Relaxed structures from a DFT study of these cases:
- tetrakis(dimethylamido)molybdenum adsorbed on bare Cu(111)
- the reaction Mo(NMe2)4 → Mo(NMe2)3* + NMe2* (Mo(NMe2)4 = tetrakis(dimethylamido)molybdenum) on bare Cu(111)
- the reaction Mo(NMe2)4 → C8H23MoN4* + H* (by C-H scission; Mo(NMe2)4 = tetrakis(dimethylamido)molybdenum) on bare Cu(111)

They can include metastable forms and reference structures, such as a clean host or a free molecule. Learned potentials proposed many of the starting structures, and made any amorphous part.

A slab (C8Cu64H24MoN4), relaxed in r2SCAN+rVV10 with the first 32 atoms held:
101
Lattice="10.07 0 0 -5.035 8.7209 0 0 0 27.5" pbc="T T F"
Cu 0 1.454 6
Cu 2.518 1.454 6
Cu 5.035 1.454 6
Cu 7.553 1.454 6
Cu -1.259 3.634 6
Cu 1.259 3.634 6
Cu 3.776 3.634 6
Cu 6.294 3.634 6
Cu -2.517 5.814 6
Cu 0 5.814 6
Cu 2.517 5.814 6
Cu 5.035 5.814 6
Cu -3.776 7.994 6
Cu -1.259 7.994 6
Cu 1.259 7.994 6
Cu 3.776 7.994 6
Cu 1.259 0.727 8.055
Cu 3.776 0.727 8.055
Cu 6.294 0.727 8.055
Cu 8.811 0.727 8.055
Cu 0 2.907 8.055
Cu 2.517 2.907 8.055
Cu 5.035 2.907 8.055
Cu 7.552 2.907 8.055
Cu -1.259 5.087 8.055
Cu 1.259 5.087 8.055
Cu 3.776 5.087 8.055
Cu 6.294 5.087 8.055
Cu -2.518 7.267 8.055
Cu 0 7.267 8.055
Cu 2.518 7.267 8.055
Cu 5.035 7.267 8.055
Cu 2.508 0 10.086
Cu 7.548 0.04 10.144
Cu 1.253 2.183 10.08
Cu 3.77 2.183 10.082
Cu 6.307 2.169 10.122
Cu 8.783 2.177 10.127
Cu -2.526 4.38 10.108
Cu -0.01 4.361 10.077
Cu 2.513 4.37 10.085
Cu 5.035 4.358 10.081
Cu -3.756 6.522 10.147
Cu -1.29 6.522 10.146
Cu 1.251 6.548 10.081
Cu 3.77 6.549 10.083
Cu -0.008 8.719 10.087
Cu 5.03 8.717 10.085
Cu 0.006 1.462 12.097
Cu 2.506 1.459 12.127
Cu 5.002 1.46 12.104
Cu 1.256 3.643 12.103
Cu 3.758 3.636 12.107
Cu 6.261 3.635 12.111
Cu -1.248 3.665 12.108
Cu 0.021 5.815 12.108
Cu 2.509 5.825 12.128
Cu 4.999 5.813 12.106
Cu -3.786 8.012 12.116
Cu -1.278 8.011 12.104
Cu 1.249 7.994 12.102
Cu 3.773 7.994 12.115
Cu 7.556 1.509 12.447
Cu -2.545 5.781 12.448
H 0.525 2.799 14.316
H 4.476 4.445 14.349
N 7.505 1.463 14.525
Mo 7.544 3.634 14.468
N -2.491 5.804 14.528
H -1.276 7.544 14.515
H 1.247 8.449 14.52
H 5.393 1.262 14.598
H -0.38 6.014 14.594
H -0.489 1.049 14.663
H 5.5 6.203 14.671
C 6.294 0.747 14.938
C -1.283 6.526 14.935
H -3.537 7.615 14.86
H 3.504 8.365 14.85
C 8.635 0.715 15.08
C -3.624 6.543 15.087
H 3.926 3.087 15.33
C 0.445 3.268 15.298
C 4.574 3.976 15.329
H 1.109 4.146 15.295
N 5.947 3.598 15.604
N -0.917 3.67 15.588
H 6.26 0.645 16.032
H -1.246 6.632 16.029
H 0.819 2.565 16.057
H 4.194 4.67 16.094
H 8.669 0.827 16.176
H -3.656 6.427 16.183
C -0.98 4.198 16.941
C 6.041 3.081 16.96
H 6.993 2.58 17.127
H -1.923 4.711 17.123
H -0.158 4.902 17.124
H 5.233 2.367 17.164
H -0.879 3.385 17.675
H 5.945 3.898 17.69

A slab (C8Cu64H24MoN4, net moment 1.3 μB), relaxed in r2SCAN+rVV10 with the first 32 atoms held:
101
Lattice="10.07 0 0 -5.035 8.7209 0 0 0 27.5" pbc="T T F"
Cu 0 1.454 6
Cu 2.518 1.454 6
Cu 5.035 1.454 6
Cu 7.553 1.454 6
Cu -1.259 3.634 6
Cu 1.259 3.634 6
Cu 3.776 3.634 6
Cu 6.294 3.634 6
Cu -2.517 5.814 6
Cu 0 5.814 6
Cu 2.517 5.814 6
Cu 5.035 5.814 6
Cu -3.776 7.994 6
Cu -1.259 7.994 6
Cu 1.259 7.994 6
Cu 3.776 7.994 6
Cu 1.259 0.727 8.055
Cu 3.776 0.727 8.055
Cu 6.294 0.727 8.055
Cu 8.811 0.727 8.055
Cu 0 2.907 8.055
Cu 2.517 2.907 8.055
Cu 5.035 2.907 8.055
Cu 7.552 2.907 8.055
Cu -1.259 5.087 8.055
Cu 1.259 5.087 8.055
Cu 3.776 5.087 8.055
Cu 6.294 5.087 8.055
Cu -2.518 7.267 8.055
Cu 0 7.267 8.055
Cu 2.518 7.267 8.055
Cu 5.035 7.267 8.055
Cu 2.51 0.001 10.086
Cu 5.028 0 10.088
Cu 7.547 0.041 10.141
Cu 1.252 2.186 10.082
Cu 3.771 2.185 10.084
Cu 6.308 2.171 10.123
Cu 8.784 2.176 10.123
Cu -2.526 4.383 10.115
Cu -0.009 4.361 10.078
Cu 2.512 4.369 10.088
Cu 5.031 4.36 10.078
Cu -3.759 6.524 10.142
Cu -1.288 6.523 10.144
Cu 1.251 6.549 10.082
Cu 3.768 6.55 10.083
Cu 5.029 8.719 10.086
Cu 0.016 1.458 12.098
Cu 2.508 1.459 12.13
Cu 5 1.461 12.106
Cu 1.258 3.639 12.111
Cu 3.758 3.636 12.111
Cu 6.256 3.638 12.11
Cu -1.242 3.652 12.11
Cu 0.024 5.81 12.109
Cu 2.509 5.823 12.131
Cu 4.994 5.813 12.102
Cu -3.783 8.008 12.112
Cu -1.275 8.008 12.104
Cu 1.248 7.993 12.101
Cu 3.773 7.994 12.11
Cu 7.558 1.508 12.432
Cu -2.543 5.773 12.43
H 0.517 2.825 14.418
H 4.502 4.433 14.418
N 7.533 1.422 14.478
Mo 7.546 3.627 14.481
N -2.512 5.834 14.477
H -1.298 7.574 14.506
H 1.286 8.402 14.503
H -0.453 1.048 14.608
H 5.425 1.211 14.609
H -0.403 6.044 14.603
H 5.475 6.21 14.611
H -3.578 7.631 14.824
H 3.566 8.346 14.817
C 6.338 0.701 14.923
C -1.315 6.554 14.922
C 8.678 0.701 15.034
C -3.655 6.555 15.037
H 3.932 3.097 15.414
C 0.417 3.288 15.4
C 4.602 3.97 15.4
H 1.086 4.163 15.411
N 5.966 3.555 15.656
N -0.947 3.702 15.658
H 6.329 0.591 16.016
H -1.304 6.659 16.016
H 8.72 0.825 16.129
H -3.696 6.427 16.132
H 0.773 2.581 16.164
H 4.249 4.678 16.165
C 6.059 2.969 16.981
C -1.039 4.285 16.984
H 5.266 2.229 17.142
H 7.023 2.484 17.133
H -2.003 4.769 17.138
H -0.246 5.026 17.147
H 5.938 3.747 17.748
H -0.917 3.505 17.75
